Relaxed structures: Hf3In on amorphous HfO2

The learned potential PET-MAD made the oxide and the electrode by melting and quenching. DFT then relaxed the atoms toward forces of 0.1 eV/Å.

A periodic stack of oxide and electrode (Hf81In13O84), relaxed in r2SCAN:
178
Lattice="10.5 0 0 0 10.5 0 0 0 26.5575" pbc="T T T"
Hf 5.28 0.109 0.143
O 8.64 2.69 0.072
O 10.339 9.842 0.125
Hf 3.888 5.608 0.201
O 7.187 9.592 0.572
Hf 6.877 6.743 0.865
O 1.047 2.107 1.059
O 0.243 7.536 1.167
O 5.572 5.494 1.537
O 4.564 9.358 1.467
O 3.298 4.234 1.619
O 0.43 4.588 1.621
O 1.93 9.863 1.678
O 3.287 6.805 1.81
O 5.999 1.092 1.936
O 8.836 0.493 1.98
O 8.474 6.195 2.132
Hf 10.47 9.405 2.201
Hf 1.839 3.291 2.587
Hf 10.367 6.202 2.622
O 6.534 7.792 2.611
Hf 7.032 9.744 2.634
Hf 3.293 8.627 2.78
O 8.837 8.586 3.102
Hf 4.37 5.444 3.224
O 2.828 1.664 3.363
Hf 4.819 1.537 3.479
O 1.046 7.81 3.531
O 5.109 3.504 3.559
O 0.243 0.257 3.709
Hf 9.122 1.54 3.74
O 5.315 10.051 3.895
O 0.27 3.002 3.964
O 2.476 4.779 4.028
O 4.224 7.286 4.134
O 8.06 3.173 4.226
Hf 7.806 7.05 4.152
O 6.467 5.58 4.253
O 7.881 0.145 4.543
O 9.501 5.726 4.534
O 2.564 9.666 4.542
Hf 1.597 1.001 5.072
Hf 6.298 3.772 5.229
O 5.659 1.73 5.369
O 6.652 8.154 5.419
Hf 1.321 8.319 5.515
Hf 9.607 3.934 5.562
O 9.776 8.404 5.739
O 9.868 1.609 5.75
Hf 6.068 10.147 5.829
O 2.543 2.543 5.936
O 4.64 4.958 5.879
Hf 2.682 4.49 6.059
Hf 4.695 7.303 6.126
O 2.602 6.911 6.241
O 1.002 10.148 6.481
Hf 9.398 10.203 6.469
O 4.566 9.177 6.636
O 7.819 3.912 6.659
O 0.706 4.553 6.696
O 7.488 10.41 7.279
Hf 8.062 3.436 8.625
Hf 0.642 4.17 8.708
In 6.329 6.721 8.72
In 10.363 1.37 9.178
Hf 7.635 0.296 9.309
In 3.635 4.629 9.276
In 9.763 8.716 9.37
In 1.531 7.055 9.86
Hf 9.114 5.736 10.211
In 4.889 10.031 10.516
In 2.273 2.019 10.561
In 5.826 2.4 10.586
Hf 6.498 5.184 11.22
Hf 4.147 7.065 11.169
Hf 7.261 8.179 11.18
Hf 8.985 2.986 11.519
Hf 9.721 0.116 11.856
Hf 0.975 4.766 11.88
Hf 2.125 9.613 12.02
Hf 3.734 4.232 12.447
In 10.204 7.708 12.373
Hf 7.096 0.372 12.571
Hf 4.061 1.25 13.077
Hf 1.144 1.79 13.336
Hf 8.848 5.241 13.314
Hf 5.055 8.884 13.322
Hf 2.467 6.908 13.577
Hf 6.518 3.277 13.787
Hf 5.433 6.039 14.103
Hf 7.866 8.3 14.411
Hf 0.049 9.84 14.623
Hf 8.983 1.965 14.765
Hf 1.194 4.399 15.042
Hf 2.988 9.668 15.248
Hf 6.235 0.533 15.257
Hf 10.374 6.991 15.422
Hf 4.093 3.269 15.476
Hf 7.877 5.224 15.953
Hf 1.531 1.58 16.219
Hf 5.633 8.214 16.374
Hf 2.839 6.701 16.479
Hf 6.881 2.63 17.236
Hf 8.337 10.043 17.306
In 9.908 3.416 17.377
In 5.285 5.362 17.491
Hf 4.469 0.709 17.555
In 0.886 9.012 17.58
Hf 2.371 3.989 17.802
In 8.044 7.145 18.152
Hf 0.298 6.117 18.381
O 5.889 1.921 18.99
Hf 4.186 8.293 19.032
Hf 2.031 0.75 19.219
O 8.208 10.443 19.385
Hf 4.175 2.816 19.834
O 0.185 1.597 20.203
O 5.778 8.824 20.193
Hf 6.289 0.24 20.253
O 2.787 4.378 20.35
O 0.256 5.547 20.308
Hf 0.919 3.502 20.419
Hf 9.938 10.268 20.47
O 4.152 7.033 20.632
O 7.003 6.29 20.776
O 2.745 1.826 20.943
O 1.567 9.862 21.059
O 5.271 3.975 21.244
Hf 8.974 6.099 21.193
O 8.665 4.101 21.351
O 9.842 8.299 21.39
O 7.078 1.538 21.607
Hf 3.861 5.423 21.788
Hf 6.15 7.668 21.817
O 4.985 0.283 22.032
Hf 1.324 8.038 22.102
Hf 7 3.459 22.159
Hf 3.055 0.28 22.286
O 7.176 9.452 22.334
O 9.752 0.274 22.457
O 0.774 3.316 22.506
O 2.113 6.254 22.457
O 10.168 5.982 22.935
O 3.03 8.835 22.945
O 7.922 7.115 22.978
O 4.872 6.861 23.177
O 3.254 4.217 23.373
Hf 8.958 8.876 23.395
Hf 9.985 2.042 23.474
Hf 6.532 0.609 23.561
O 7.995 2.256 23.769
O 5.479 2.436 23.784
O 7.167 4.65 23.799
Hf 1.275 4.901 23.828
O 0.499 8.563 23.795
O 2.577 1.224 23.927
O 9.831 3.896 24.497
Hf 8.78 5.851 24.483
O 8.213 10.281 24.596
Hf 3.673 2.782 24.725
Hf 3.982 8.069 24.651
O 5.196 9.78 24.765
O 9.091 7.745 25.206
O 0.073 1.451 25.289
O 2.65 6.571 25.335
Hf 6.916 3.434 25.425
O 1.915 3.688 25.479
O 0.219 5.789 25.545
O 2.367 9.127 25.659
O 6.642 1.366 25.793
Hf 0.668 7.789 25.788
O 4.962 4.005 25.861
O 5.222 7.117 26.086
O 7.694 5.283 26.186
Hf 1.733 0.421 26.431
Hf 8.59 0.612 26.434
O 3.625 1.287 26.376
Hf 0.053 3.52 26.431

A periodic stack of oxide and electrode (Hf81In13O84), relaxed in r2SCAN:
178
Lattice="10.5 0 0 0 10.5 0 0 0 25.0832" pbc="T T T"
O 0.318 0.869 0.176
O 4.155 0.924 0.223
Hf 4.842 2.941 0.222
O 6.228 8.631 0.157
Hf 6.964 10.499 0.214
O 8.877 7.742 0.377
O 6.604 1.914 0.762
O 0.543 5.539 0.92
Hf 2.039 7.185 0.917
O 3.398 8.812 0.984
O 8.611 10.22 1.351
O 8.979 3.166 1.68
O 5.622 4.064 1.845
O 6.471 6.594 1.799
Hf 5.055 8.08 1.829
Hf 9.912 1.25 1.917
O 3.543 2.837 1.861
O 3.665 6.408 1.883
O 2.063 0.328 1.999
O 5.763 10.102 2.07
Hf 3.995 0.841 2.268
O 1.061 8.184 2.333
Hf 9.484 8.333 2.34
Hf 10.136 4.652 2.636
Hf 7.098 2.918 2.664
O 8.995 6.29 2.655
Hf 3.926 4.641 2.914
O 1.776 4.965 3.332
O 10.251 10.297 3.281
O 8.09 1.259 3.432
O 7.795 8.48 3.373
O 0.067 2.544 3.543
O 5.523 1.695 3.577
Hf 7.05 6.478 3.771
O 7.726 4.402 3.88
O 5.433 8.116 3.908
Hf 1.662 9.673 3.896
Hf 6.804 10.167 3.919
O 3.753 10.147 3.951
O 5.201 5.433 4.267
O 10.316 7.858 4.396
O 3.652 3.403 4.581
O 2.102 1.31 4.696
O 10.294 4.917 4.745
O 2.595 8.019 4.832
Hf 1.516 3.295 4.906
Hf 1.244 6.526 4.993
Hf 9.61 1.043 5.085
Hf 4.197 1.449 5.293
O 8.288 10.025 5.498
O 8.059 6.716 5.6
O 5.748 10.42 5.616
O 0.547 10.007 5.683
Hf 4.424 8.705 5.766
Hf 8.62 4.599 5.944
O 8.539 2.579 5.955
O 2.307 5.044 6.019
Hf 4.507 4.537 6.202
Hf 9.471 8.388 6.283
O 3.475 0.048 6.611
O 6.579 4.763 6.598
O 5.277 2.546 6.683
O 4.539 6.688 6.654
O 0.542 7.099 6.787
Hf 1.548 0.967 6.924
Hf 6.631 6.918 7.239
Hf 7.007 9.876 7.346
Hf 9.759 2.481 7.811
Hf 1.729 4.161 7.902
Hf 6.698 3.279 8.217
Hf 4.448 1.218 8.374
Hf 3.661 6.646 8.594
Hf 0.711 7.32 8.838
In 9.124 5.189 8.946
Hf 9.957 10.386 9.093
In 2.573 9.535 9.151
Hf 8.349 8.129 9.437
Hf 1.541 1.911 9.867
Hf 3.86 3.759 9.928
Hf 5.376 8.861 9.914
Hf 7.018 0.773 9.976
In 6.228 5.771 9.997
Hf 9.15 2.684 10.832
Hf 1.098 4.845 10.813
Hf 4.067 0.837 11.45
Hf 6.194 3.11 11.583
Hf 3.685 6.493 11.59
Hf 1.627 8.828 11.813
Hf 9.221 9.894 11.921
In 6.835 7.517 12.181
Hf 9.963 6.896 12.636
Hf 1.142 1.281 12.661
Hf 3.13 3.67 12.846
Hf 6.537 0.051 13.033
Hf 8.001 4.775 13.275
In 8.94 1.882 13.644
Hf 4.392 8.678 13.815
Hf 0.354 4.14 13.862
Hf 2.155 6.731 14.101
Hf 5.181 5.689 14.261
In 3.462 1.062 14.422
In 5.796 2.739 14.5
Hf 0.211 9.133 14.518
Hf 7.449 8.113 14.859
Hf 9.688 6.114 15.516
In 8.579 0.182 15.889
In 2.697 4.404 15.874
Hf 0.919 1.818 16.046
Hf 5.615 0.027 16.199
Hf 8.232 3.056 16.306
In 2.623 9.659 16.361
In 7.007 5.704 16.639
Hf 4.462 7.362 16.703
In 1.425 7.13 17.115
Hf 5.022 3.378 17.355
In 9.139 8.354 17.577
O 1.179 2.039 18.053
O 6.239 10.117 18.098
O 8.791 2.668 18.269
O 4.634 1.8 18.603
O 4.702 7.449 18.745
Hf 7.233 1.29 18.794
Hf 2.645 0.782 19.016
O 4.894 4.271 19.194
Hf 8.154 4.522 19.328
Hf 10.321 2.058 19.599
O 10.208 4.212 19.64
O 6.889 6.125 19.573
Hf 5.211 9.253 19.581
O 0.812 0.161 19.687
O 2.655 5.747 19.748
O 3.467 9.817 20.022
O 7.027 3.01 20.089
Hf 4.558 5.998 20.214
O 9.511 7.041 20.19
O 8.736 0.847 20.255
Hf 0.797 5.851 20.294
Hf 10.193 9.1 20.412
O 6.035 0.583 20.481
Hf 4.923 2.701 20.566
O 3.003 1.994 20.683
O 1.281 7.885 20.87
Hf 7.706 7.002 21.183
O 5.882 8.215 21.193
O 8.42 5.045 21.427
O 0.461 2.221 21.49
O 3.854 4.159 21.625
O 8.505 9.005 21.585
O 5.935 5.502 21.947
Hf 7.355 0.809 22.033
O 1.206 4.929 22.067
O 3.743 7.014 22.07
O 5.982 2.422 22.392
Hf 2.162 3.022 22.353
O 0.264 9.795 22.504
O 8.534 2.347 22.734
Hf 7.339 4.017 22.756
Hf 1.924 7.935 22.763
O 10.404 7.038 23.019
Hf 5.229 8.473 23.182
Hf 10.344 1.351 23.301
Hf 4.236 5.361 23.294
O 7.503 7.512 23.256
O 6.133 10.304 23.319
O 2.022 1.246 23.4
O 3.374 9.253 23.408
Hf 9.345 8.632 23.602
O 8.566 0.1 23.818
O 0.465 3.268 23.871
Hf 0.158 5.198 23.984
O 3.388 3.667 24.093
O 2.288 6.308 24.115
O 8.56 5.077 24.199
O 5.978 4.447 24.322
O 5.136 6.805 24.38
O 1.135 8.664 24.689
Hf 2.284 10.432 24.926
Hf 7.199 6.481 24.983

A periodic stack of oxide and electrode (Hf81In13O84), relaxed in r2SCAN:
178
Lattice="10.5 0 0 0 10.5 0 0 0 25.8572" pbc="T T T"
O 0.974 0.419 0.192
Hf 3.243 6.863 0.15
Hf 2.762 9.92 0.197
O 6.012 0.591 0.38
Hf 0.991 4.396 0.412
Hf 6.405 9.171 0.763
O 7.121 5.028 1.099
O 9.87 5.66 1.229
O 7.6 7.526 1.177
O 8.012 2.115 1.264
O 10.292 3.074 1.3
Hf 9.964 0.986 1.445
O 4.846 2.559 1.545
O 2.58 3.494 1.514
O 1.897 5.993 1.51
O 4.561 6.038 1.48
Hf 0.394 7.552 1.663
O 2.481 8.469 1.791
O 3.529 0.232 1.877
O 9.927 9.365 2.082
Hf 8.656 4.064 2.151
Hf 6.264 1.429 2.352
O 5.339 8.391 2.352
O 7.243 10.156 2.413
Hf 6.393 6.546 2.467
O 1.199 1.223 2.661
Hf 3.152 2.026 2.823
Hf 3.261 5.365 3.12
Hf 3.775 9.214 3.365
O 9.364 1.045 3.5
O 7.11 2.89 3.485
O 0.348 7.266 3.549
O 7.539 5.329 3.619
O 4.867 0.675 3.832
Hf 8.593 9.512 3.764
O 4.181 3.595 3.869
O 9.634 3.781 3.914
O 5.089 6.003 4.014
O 7.719 7.765 4.059
O 3.021 7.233 4.191
O 1.801 4.74 4.294
Hf 0.757 0.712 4.546
O 2.168 9.651 4.608
O 2.449 1.873 4.772
Hf 6.043 4.3 4.917
Hf 8.379 2.241 5.027
O 10.226 9.459 5.039
O 7.474 0.354 5.101
Hf 1.208 7.918 5.217
O 4.862 8.926 5.218
Hf 8.316 6.316 5.369
Hf 0.4 4.156 5.487
O 10.286 2.093 5.726
O 5.763 2.442 5.726
O 7.936 4.109 5.803
Hf 5.55 0.288 5.86
O 10.318 6.162 5.881
Hf 4.447 6.971 5.856
Hf 3.615 2.929 6.068
O 4.335 4.834 6.132
O 6.431 6.219 6.182
O 2.628 7.281 6.738
O 1.829 3.506 6.835
O 4.046 1.145 7.036
In 8.605 8.886 7.483
Hf 9.985 6.39 8.052
Hf 6.999 6.256 8.237
In 8.737 3.743 8.292
In 5.876 9.226 8.628
Hf 1.278 4.041 8.692
Hf 2.38 6.943 8.764
In 4.335 4.401 8.987
Hf 4.27 1.413 9.096
Hf 8.328 0.753 9.153
Hf 0.38 9.145 9.674
Hf 6.633 3.087 10.199
Hf 5.162 6.816 10.366
Hf 8.14 8.318 10.535
Hf 1.373 1.236 10.579
Hf 3.426 9.352 10.71
Hf 0.224 6.335 10.92
In 9.852 3.271 11.001
Hf 7.823 5.518 11.235
Hf 6.23 0.225 11.352
Hf 2.389 4.088 11.423
Hf 9.188 0.333 11.962
Hf 3.746 1.551 12.332
Hf 2.841 6.882 12.472
Hf 5.211 4.646 12.555
Hf 1.276 9.613 12.71
In 7.627 2.766 12.93
Hf 6.324 7.583 12.966
Hf 0.657 1.971 13.448
Hf 9.242 7.867 13.431
In 10.448 4.956 13.744
Hf 4.276 9.417 13.875
Hf 7.26 0.042 14.309
In 2.805 3.741 14.464
Hf 7.479 5.301 14.658
Hf 5.562 2.738 15.006
Hf 4.601 6.045 15.183
In 1.835 8.133 15.223
Hf 10.163 10.163 15.239
Hf 2.642 0.875 15.475
Hf 8.862 2.329 15.632
Hf 6.896 8.003 15.828
In 9.645 7.277 16.471
In 1.635 5.583 16.733
In 5.163 0.138 16.81
Hf 0.894 2.551 17.207
Hf 3.94 8.05 17.273
In 8.156 10.355 17.39
Hf 3.919 3.755 17.463
Hf 9.244 4.582 17.548
Hf 6.324 5.533 17.581
Hf 6.655 2.554 17.79
O 0.975 2.51 19.295
O 3.884 7.841 19.272
O 3.267 3.938 19.527
O 1.24 6.413 19.483
O 9.549 4.505 19.58
O 6.509 6.21 19.569
O 0.963 9.892 19.598
O 6.759 2.306 19.847
Hf 1.218 4.547 20.101
Hf 4.344 5.884 20.111
Hf 4.695 2.614 20.241
O 9.155 8.272 20.248
Hf 7.618 4.408 20.293
Hf 0.629 8.064 20.345
Hf 0.699 1.019 20.576
O 6.353 9.797 20.553
O 3.669 0.843 20.721
Hf 7.339 7.815 20.669
Hf 4.261 9.33 20.692
O 9.325 0.975 21.07
O 5.473 4.411 21.181
Hf 7.357 1.033 21.414
O 5.071 7.426 21.448
O 2.805 5.38 21.458
O 2.317 8.725 21.536
O 8.155 5.937 21.58
O 7.741 3.176 22.016
O 0.53 4.356 22.048
O 5.525 1.875 22.187
O 0.268 7.221 22.238
O 1.671 1.5 22.335
O 7.239 8.31 22.565
O 4.597 9.715 22.742
Hf 3.693 1.079 22.964
Hf 9.629 5.612 23.023
Hf 6.216 3.95 23.118
Hf 2.311 4.73 23.308
O 7.549 0.434 23.361
O 3.864 3.341 23.373
Hf 1.525 8.33 23.406
Hf 5.208 7.861 23.453
O 10.356 9.733 23.486
O 3.196 7.021 23.779
O 5.843 5.869 24.007
Hf 8.494 9.115 23.955
O 2.327 10.131 23.955
O 8.164 4.678 24.144
Hf 0.689 1.17 24.186
O 0.69 5.428 24.447
O 9.067 7.152 24.381
O 1.582 2.985 24.744
O 9.482 1.769 24.909
O 6.028 2.941 24.853
O 6.69 8.167 24.854
O 3.681 1.216 25.066
Hf 7.501 1.472 25.15
O 3.122 4.949 25.279
Hf 7.488 6.203 25.31
O 1.493 8.088 25.514
Hf 4.005 3.08 25.629
O 4.361 8.6 25.562
O 8.297 10.054 25.746

A periodic stack of oxide and electrode (Hf81In13O84), relaxed in r2SCAN:
178
Lattice="10.5 0 0 0 10.5 0 0 0 25.2308" pbc="T T T"
Hf 5.597 4.519 0
O 4.712 0.469 0.186
O 9.366 0.526 0.157
O 8.932 8.499 0.21
Hf 3.17 2.052 0.305
Hf 3.05 7.306 0.342
O 1.199 1.497 0.752
Hf 7.244 7.365 0.768
O 8.642 3.051 0.957
O 8.979 6.173 1.129
O 7.072 10.275 1.219
O 1.325 6.589 1.299
O 5.338 2.964 1.39
O 2.964 9.065 1.36
O 3.821 5.812 1.494
O 5.408 7.921 1.643
O 6.607 5.501 1.726
Hf 7.127 1.877 1.78
O 2.815 3.51 1.783
O 0.475 9.599 1.872
Hf 4.942 9.975 1.886
O 3.323 1.011 2.211
Hf 9.001 9.727 2.196
Hf 8.743 4.606 2.32
O 0.168 3.911 2.563
Hf 1.924 5.163 2.61
O 7.916 8.054 2.711
O 8.56 0.984 3.017
Hf 5.148 6.147 3.009
O 5.689 1.122 3.118
Hf 2.021 10.178 3.092
Hf 4.121 2.716 3.244
O 7.401 3.291 3.161
O 4.069 9.573 3.754
O 1.001 1.162 3.893
O 3.18 6.372 3.959
O 5.284 4.394 4.065
O 2.547 3.832 4.242
O 8.262 5.468 4.218
O 9.395 9.449 4.342
Hf 0.608 2.978 4.407
O 0.693 5.452 4.388
O 5.665 7.379 4.532
Hf 7.613 8.086 4.676
O 6.926 9.929 4.676
O 1.748 8.889 4.766
O 3.781 1.666 4.873
O 9.174 2.854 4.993
Hf 8.55 0.825 5.129
Hf 7.07 3.892 5.063
Hf 3.669 8.09 5.123
Hf 5.225 0.466 5.278
O 6.74 1.948 5.724
Hf 2.378 5.282 5.846
O 9.141 7.44 5.836
Hf 9.755 5.521 5.883
Hf 0.121 8.871 6.023
O 10.168 0.405 6.302
O 0.831 3.874 6.37
O 4.269 9.517 6.366
O 0.917 6.722 6.615
O 3.645 6.717 6.605
O 7.987 4.736 6.68
In 4.188 3.774 7.623
In 7.47 9.538 7.823
Hf 6.439 1.776 7.946
Hf 9.678 0.914 8.286
Hf 4.566 9.804 8.322
Hf 0.701 3.5 8.46
Hf 4.099 6.881 8.643
In 1.626 9.602 8.63
Hf 8.412 4.612 8.661
Hf 0.567 6.497 8.662
Hf 7.133 7.281 9.645
In 3.883 1.889 9.775
Hf 9.585 8.956 9.988
Hf 5.674 4.587 10.129
Hf 2.64 4.888 10.206
In 7.975 2.268 10.434
Hf 6.515 10.2 10.723
Hf 0.755 0.92 10.94
Hf 2.06 7.888 10.921
Hf 9.75 6.34 11.205
Hf 4.927 7.542 11.481
Hf 10.277 3.538 11.625
In 3.583 10.388 11.926
Hf 7.542 4.892 12.301
Hf 2.638 2.794 12.441
Hf 5.718 2.39 12.485
Hf 7.643 8.129 12.491
Hf 4.57 5.109 13.046
In 10.488 8.758 13.036
Hf 8.659 0.941 13.068
In 1.576 5.534 13.119
Hf 5.829 10.101 13.816
Hf 2.986 8.063 13.937
Hf 1.342 0.598 14.076
Hf 9.233 6.221 14.325
Hf 0.203 3.356 14.697
Hf 7.507 3.693 14.931
Hf 6.32 6.78 14.919
Hf 3.797 3.01 15.185
Hf 8.171 9.116 15.328
In 3.599 10.049 16.046
Hf 9.351 1.208 16.126
In 6.156 1.347 16.144
In 3.676 6.213 16.139
In 0.749 6.046 16.34
Hf 0.464 9.02 16.521
In 1.708 1.626 16.89
Hf 8.347 7.018 17.253
Hf 9.197 3.986 17.498
Hf 5.824 4.625 17.465
Hf 5.598 8.416 17.466
Hf 2.39 4.21 17.846
O 9.063 1.843 18.084
O 0.494 8.942 18.608
O 4.277 4.181 18.939
Hf 10.469 0.42 19.043
O 7.288 3.698 18.967
O 5.945 6.162 19.036
Hf 7.311 1.648 19.212
O 3.985 8.216 19.226
O 6.286 9.362 19.229
Hf 0.251 6.984 19.406
O 5.327 1.324 19.463
O 1.99 5.699 19.517
O 8.609 7.497 19.461
Hf 3.975 6.291 19.653
O 8.61 0.036 19.894
O 2.843 0.709 20.015
Hf 7.649 5.53 20.071
Hf 3.831 2.587 20.165
Hf 4.445 9.964 20.206
Hf 0.863 3.828 20.328
O 10.129 2.291 20.359
O 9.72 5.297 20.431
Hf 7.531 8.846 20.737
O 0.476 0.033 21.014
O 0.874 7.646 21.125
O 7.405 1.811 21.235
O 6.912 7.004 21.464
O 2.247 2.752 21.579
O 4.644 3.822 21.626
O 3.782 6.626 21.675
Hf 9.355 1.089 21.829
O 7.575 4.423 21.77
O 5.668 9.206 21.795
O 3.07 9.438 21.887
Hf 2.068 0.739 22.027
O 4.436 1.156 22.033
O 1.005 4.784 22.142
O 8.461 9.771 22.422
Hf 2.191 7.687 22.518
Hf 6.144 2.736 22.582
Hf 9.449 4.826 22.621
Hf 5.577 7.11 23.046
O 9.345 2.733 23.101
Hf 2.864 4.359 23.106
O 9.443 6.699 23.202
O 0.34 0.795 23.357
Hf 4.708 10.229 23.495
O 6.534 0.886 23.654
O 3.968 8.225 23.934
O 2.697 0.41 24.049
O 4.414 5.614 23.966
O 2.019 6.171 24.003
O 4.306 3.116 24.162
O 6.875 3.548 24.201
O 1.809 3.209 24.346
O 1.192 8.398 24.311
O 6.412 8.661 24.306
Hf 7.854 10.049 24.335
O 6.726 6.191 24.455
O 10.165 4.679 24.609
Hf 10.291 2.669 24.905
Hf 10.371 6.701 24.933
Hf 0.857 10.256 25.079

A periodic stack of oxide and electrode (Hf81In13O84), relaxed in r2SCAN:
178
Lattice="10.5 0 0 0 10.5 0 0 0 26.0748" pbc="T T T"
O 3.833 3.445 0.032
Hf 6.862 6.776 0.014
Hf 5.925 3.722 0.123
Hf 3.369 10.218 0.051
Hf 0.443 1.112 0.314
Hf 10.434 8.416 0.637
O 9.431 10.136 0.631
Hf 7.689 0.882 0.722
O 0.04 4.452 0.718
O 7.658 4.955 0.652
Hf 2.094 4.336 0.759
O 1.5 9.952 1.081
O 6.004 1.997 1.294
O 9.288 1.985 1.292
O 4.039 9.522 1.838
O 1.313 2.508 1.906
O 1.473 7.636 1.882
O 5.503 4.601 1.97
O 6.843 7.178 1.998
O 6.986 10.005 2.164
O 2.244 5.305 2.357
O 9.615 7.832 2.439
Hf 9.842 3.396 2.638
O 9.387 5.343 2.947
Hf 7.284 5.37 2.944
O 3.866 1.372 3.008
O 7.785 3.353 3.012
Hf 2.276 9.171 3.043
Hf 5.292 2.94 3.101
Hf 0.696 6.297 3.313
Hf 7.963 8.519 3.251
Hf 5.268 10.335 3.356
O 1.313 0.292 3.795
Hf 2.151 2.266 3.797
O 0.867 4.055 4.048
O 6.254 1.476 4.142
O 9.545 2.132 4.245
O 3.715 3.466 4.35
O 1.47 7.858 4.443
O 3.89 9.244 4.41
O 6.229 4.349 4.461
O 7.788 6.787 4.471
O 9.049 9.677 4.565
O 6.423 9.176 4.745
Hf 7.641 2.767 5.1
Hf 10.337 0.613 5.315
O 4.758 6.371 5.3
O 0.141 6.054 5.645
O 1.334 2.124 5.678
Hf 4.568 4.528 5.893
O 8.861 4.225 5.95
Hf 4.863 8.14 5.997
Hf 0.621 4.027 6.16
O 8.267 1.054 6.273
Hf 8.535 6.243 6.305
Hf 7.872 9.395 6.328
O 6 3.016 6.421
Hf 1.015 7.848 6.508
O 0.997 9.881 6.523
O 2.549 4.548 6.627
O 9.409 8.057 6.572
O 3.008 7.994 6.875
O 6.832 7.743 6.951
In 4.908 0.07 7.991
Hf 0.932 0.504 8.285
Hf 8.525 1.246 8.312
Hf 5.651 2.846 8.361
Hf 2.949 4.506 8.708
Hf 3.377 7.971 8.906
Hf 5.668 5.689 9.084
Hf 6.504 8.47 9.139
In 0.111 3.386 9.183
In 8.667 6.239 9.422
In 9.41 9.11 9.519
Hf 3.214 0.993 10.21
Hf 1.056 6.361 10.312
Hf 7.656 3.513 10.412
In 6.431 0.867 10.553
Hf 4.792 3.506 11.02
Hf 1.494 9.18 10.978
Hf 10.017 1.224 11.273
Hf 3.822 6.345 11.623
Hf 4.431 9.203 11.684
Hf 2 3.486 11.751
Hf 9.576 4.746 11.934
Hf 6.843 6.34 11.904
Hf 9.717 7.723 12.473
In 7.386 9.513 12.491
Hf 2.062 0.795 13.086
Hf 4.973 1.266 13.261
Hf 7.798 2.299 13.356
Hf 1.325 5.79 13.47
Hf 5.513 4.566 13.767
Hf 0.072 2.839 13.886
Hf 2.245 8.557 14.015
Hf 9.93 10.422 14.136
Hf 5.311 7.588 14.315
Hf 8.377 5.266 14.7
Hf 3.103 3.196 14.915
Hf 7.021 10.271 15.362
In 10.398 7.409 15.613
Hf 5.855 2.439 15.813
Hf 4.047 0.122 15.873
Hf 3.022 6.237 15.914
In 1.258 1.257 16.269
Hf 8.76 2.17 16.276
In 0.557 4.479 16.434
In 7.582 7.649 16.62
Hf 5.752 5.341 16.76
In 1.757 8.852 17.313
In 9.458 9.974 17.262
Hf 4.782 8.205 17.543
Hf 6.356 0.53 18.154
Hf 3.667 2.398 18.219
O 6.593 5.067 18.594
In 2.781 5.863 18.824
O 5.271 1.713 19.539
O 10.128 5.67 19.579
Hf 6.735 6.801 19.593
O 2.378 1.635 19.655
O 5.034 7.781 19.712
O 3.872 3.798 19.828
O 8.296 3.367 20.035
Hf 6.37 3.591 19.952
O 6.74 10.2 20.09
Hf 1.416 10.323 20.124
O 9.946 9.84 20.246
O 8.244 7.87 20.34
O 3.447 9.745 20.293
Hf 10.204 7.383 20.524
Hf 9.791 4.242 20.99
O 1.567 8.328 21.024
Hf 4.903 0.369 21.121
O 6.27 5.456 21.052
O 0.45 2.527 21.19
Hf 2.544 3.052 21.202
Hf 3.59 7.862 21.22
Hf 8.246 9.736 21.417
O 1.424 4.801 21.461
O 6.436 3.187 21.986
O 9.502 6.083 21.961
O 1.41 0.24 22.138
O 3.855 1.769 22.174
O 9.957 8.527 22.45
O 6.448 0.479 22.48
O 4.532 9.28 22.478
O 8.903 0.794 22.577
O 4.87 6.804 22.838
O 9.053 3.328 23.045
O 3.751 4.395 23.039
Hf 5.767 4.962 22.996
O 2.394 7.101 23.013
Hf 0.146 1.68 23.104
O 7.52 8.511 23.065
Hf 1.237 9.038 23.348
Hf 7.418 2.073 23.392
O 1.822 2.999 23.43
Hf 1.726 5.167 23.381
Hf 9.11 7.138 23.721
Hf 6.015 9.572 23.928
O 7.604 5.658 24.136
Hf 3.676 2.376 24.241
O 5.62 3.09 24.238
O 10.406 5.407 24.225
O 0.529 0.088 24.481
Hf 3.875 7.017 24.583
O 4.589 0.525 24.737
O 0.299 7.91 24.779
O 2.838 8.801 24.875
O 7.263 0.293 24.965
O 10.348 2.474 25.024
Hf 9.207 4.168 25.25
O 5.306 5.604 25.257
O 2.486 5.681 25.319
O 7.694 2.737 25.404
O 5.459 8.212 25.389
O 2.412 1.425 25.681
O 8.598 7.595 25.766
